Relaxed crystal structures

Ba2CoMoO6 (Fm-3m), relaxed in PBE:
{"group": "Fm-3m", "cell": {"a": 8.113}, "sites": [["Ba", "8c", 0.25, 0.25, 0.25], ["Co", "4a", 0, 0, 0], ["Mo", "4b", 0.5, 0.5, 0.5], ["O", "24e", 0.2599, 0, 0]]}

CoTa2O6 (P42/mnm), relaxed in PBE:
{"group": "P4_2/mnm", "cell": {"a": 4.803, "c": 9.122}, "sites": [["Co", "2a", 0, 0, 0], ["Ta", "4e", 0, 0, 0.3298], ["O", "4f", 0.3106, 0.3106, 0], ["O", "8j", 0.2948, 0.2948, 0.3246]]}

CoTi2O5 (Cmcm), relaxed in PBE:
{"group": "Cmcm", "cell": {"a": 3.744, "b": 9.751, "c": 10.154}, "sites": [["Co", "4c", 0, 0.1901, 0.25], ["Ti", "8f", 0, 0.1337, 0.5679], ["O", "4c", 0, 0.7823, 0.25], ["O", "8f", 0, 0.0469, 0.1129], ["O", "8f", 0, 0.3148, 0.061]]}

La2CoTiO6 (P21/c), relaxed in PBE:
{"group": "P2_1/n", "cell": {"a": 5.559, "b": 5.685, "c": 7.907, "beta": 89.99}, "sites": [["La", "4e", 0.9902, 0.0474, 0.2493], ["Co", "2c", 0.5, 0, 0.5], ["Ti", "2b", 0.5, 0, 0], ["O", "4e", 0.083, 0.4777, 0.2577], ["O", "4e", 0.6984, 0.2827, 0.0454], ["O", "4e", 0.7155, 0.299, 0.4578]]}

CoAl2O4 (Fd-3m), relaxed in PBE:
{"group": "Fd-3m", "origin": 2, "cell": {"a": 8.168}, "sites": [["Co", "8a", 0.125, 0.125, 0.125], ["Al", "16d", 0.5, 0.5, 0.5], ["O", "32e", 0.2643, 0.2643, 0.2643]]}

CoHf2O5 (Cmcm), relaxed in PBE:
{"group": "Cmcm", "cell": {"a": 3.988, "b": 10.354, "c": 10.525}, "sites": [["Co", "4c", 0, 0.1822, 0.25], ["Hf", "8f", 0, 0.1381, 0.5685], ["O", "4c", 0, 0.7737, 0.25], ["O", "8f", 0, 0.049, 0.1133], ["O", "8f", 0, 0.3084, 0.0629]]}

CoHf(BO3)2 (R-3), relaxed in PBE:
{"group": "R-3", "cell": {"a": 4.792, "c": 15.195}, "sites": [["Co", "3a", 0, 0, 0], ["Hf", "3b", 0, 0, 0.5], ["B", "6c", 0, 0, 0.2512], ["O", "18f", 0.2859, -0.0067, 0.2496]]}

Co2Hf5O12 (C2/m), relaxed in PBE:
{"group": "C2/m", "cell": {"a": 14.902, "b": 3.24, "c": 11.114, "beta": 109.27}, "sites": [["Co", "4i", 0.6963, 0, 0.2049], ["Hf", "2a", 0, 0, 0], ["Hf", "4i", 0.8558, 0, 0.5267], ["Hf", "4i", 0.4173, 0, 0.2526], ["O", "4i", 0.7047, 0, 0.3967], ["O", "4i", 0.3839, 0, 0.429], ["O", "4i", 0.9843, 0, 0.6636], ["O", "4i", 0.8292, 0, 0.2001], ["O", "4i", 0.134, 0, 0.1356], ["O", "4i", 0.4607, 0, 0.0959]]}

HfO2 (P42/mnm), relaxed in PBE:
{"group": "P4_2/mnm", "cell": {"a": 4.881, "c": 3.238}, "sites": [["Hf", "2a", 0, 0, 0], ["O", "4f", 0.3052, 0.3052, 0]]}

Co2Hf2Ta2O11 (P-1), relaxed in PBE:
{"group": "P-1", "cell": {"a": 3.995, "b": 6.013, "c": 10.054, "alpha": 97.09, "beta": 90.62, "gamma": 108.6}, "sites": [["Co", "2i", 0.2681, 0.483, 0.1148], ["Hf", "2i", 0.1356, 0.2709, 0.4504], ["Ta", "2i", 0.0221, 0.101, 0.824], ["O", "1a", 0, 0, 0], ["O", "2i", 0.0443, 0.1031, 0.6227], ["O", "2i", 0.1201, 0.251, 0.2445], ["O", "2i", 0.2128, 0.4422, 0.9044], ["O", "2i", 0.3198, 0.6399, 0.5277], ["O", "2i", 0.4368, 0.8539, 0.1781]]}

Mg2Hf2Ta2O11 (C2/m), no spin, relaxed in PBE:
{"group": "C2/m", "cell": {"a": 11.457, "b": 3.96, "c": 10.113, "beta": 98.08}, "sites": [["Mg", "4i", 0.2367, 0, 0.1112], ["Hf", "4i", 0.1344, 0, 0.4508], ["Ta", "4i", 0.0496, 0, 0.8228], ["O", "2a", 0, 0, 0], ["O", "4i", 0.0513, 0, 0.6226], ["O", "4i", 0.1255, 0, 0.2466], ["O", "4i", 0.2189, 0, 0.9018], ["O", "4i", 0.3201, 0, 0.5244], ["O", "4i", 0.4251, 0, 0.1793]]}

La3Co2Ta2O12 (P1), relaxed in PBE:
{"group": "P1", "cell": {"a": 5.555, "b": 5.624, "c": 8.061, "alpha": 89.09, "beta": 89.79, "gamma": 91.67}, "sites": [["La", "1a", 0.995, 0.025, 0.25], ["La", "1a", 0.5029, 0.5345, 0.2501], ["La", "1a", 0.0047, 0.9466, 0.7521], ["Co", "1a", 0.4957, -0.0084, 0.5032], ["Co", "1a", 0.0046, 0.4933, -0.0074], ["Ta", "1a", 0.497, 0.01, 0.9871], ["Ta", "1a", -0.0061, 0.484, 0.5127], ["O", "1a", 0.0772, 0.4717, 0.2566], ["O", "1a", 0.4244, 0.9775, 0.241], ["O", "1a", 0.9341, 0.5065, 0.7441], ["O", "1a", 0.5698, 0.0099, 0.7543], ["O", "1a", 0.713, 0.2785, 0.0503], ["O", "1a", 0.7781, 0.7616, 0.4524], ["O", "1a", 0.2646, 0.7245, 0.9733], ["O", "1a", 0.1778, 0.191, 0.5288], ["O", "1a", 0.711, 0.2687, 0.4454], ["O", "1a", 0.7689, 0.7902, 0.0386], ["O", "1a", 0.2614, 0.7187, 0.5218], ["O", "1a", 0.1961, 0.1899, 0.972]]}

YCo(BO3)2 (R-3), relaxed in PBE:
{"group": "R-3", "cell": {"a": 4.72, "c": 15.49}, "sites": [["Co", "3a", 0, 0, 0], ["Y", "3b", 0, 0, 0.5], ["B", "6c", 0, 0, 0.2648], ["O", "18f", 0.3087, 0.0346, 0.2596]]}

La2CoVO6 (P21/c), relaxed in PBE:
{"group": "P2_1/n", "cell": {"a": 5.528, "b": 5.626, "c": 7.812, "beta": 90.03}, "sites": [["La", "4e", 0.9917, 0.044, 0.2491], ["Co", "2c", 0.5, 0, 0.5], ["V", "2b", 0.5, 0, 0], ["O", "4e", 0.0766, 0.4825, 0.26], ["O", "4e", 0.6984, 0.2783, 0.0417], ["O", "4e", 0.7213, 0.2994, 0.4609]]}

CoHfTiO5 (Cmc21), relaxed in PBE:
{"group": "Cmc2_1", "cell": {"a": 3.893, "b": 10.054, "c": 10.274}, "sites": [["Co", "4a", 0, 0.1872, 0.248], ["Hf", "4a", 0, 0.1369, 0.5632], ["Ti", "4a", 0, 0.1357, 0.9275], ["O", "4a", 0, 0.7755, 0.2502], ["O", "4a", 0, 0.0578, 0.1042], ["O", "4a", 0, 0.0376, 0.3776], ["O", "4a", 0, 0.3101, 0.0526], ["O", "4a", 0, 0.3132, 0.429]]}

CoScTaO5 (Cmc21), relaxed in PBE:
{"group": "Cmc2_1", "cell": {"a": 3.908, "b": 10.189, "c": 10.354}, "sites": [["Co", "4a", 0, 0.1851, 0.248], ["Sc", "4a", 0, 0.1414, 0.5707], ["Ta", "4a", 0, 0.1333, 0.9351], ["O", "4a", 0, 0.7737, 0.2595], ["O", "4a", 0, 0.0515, 0.1099], ["O", "4a", 0, 0.044, 0.383], ["O", "4a", 0, 0.2993, 0.0563], ["O", "4a", 0, 0.3249, 0.4322]]}
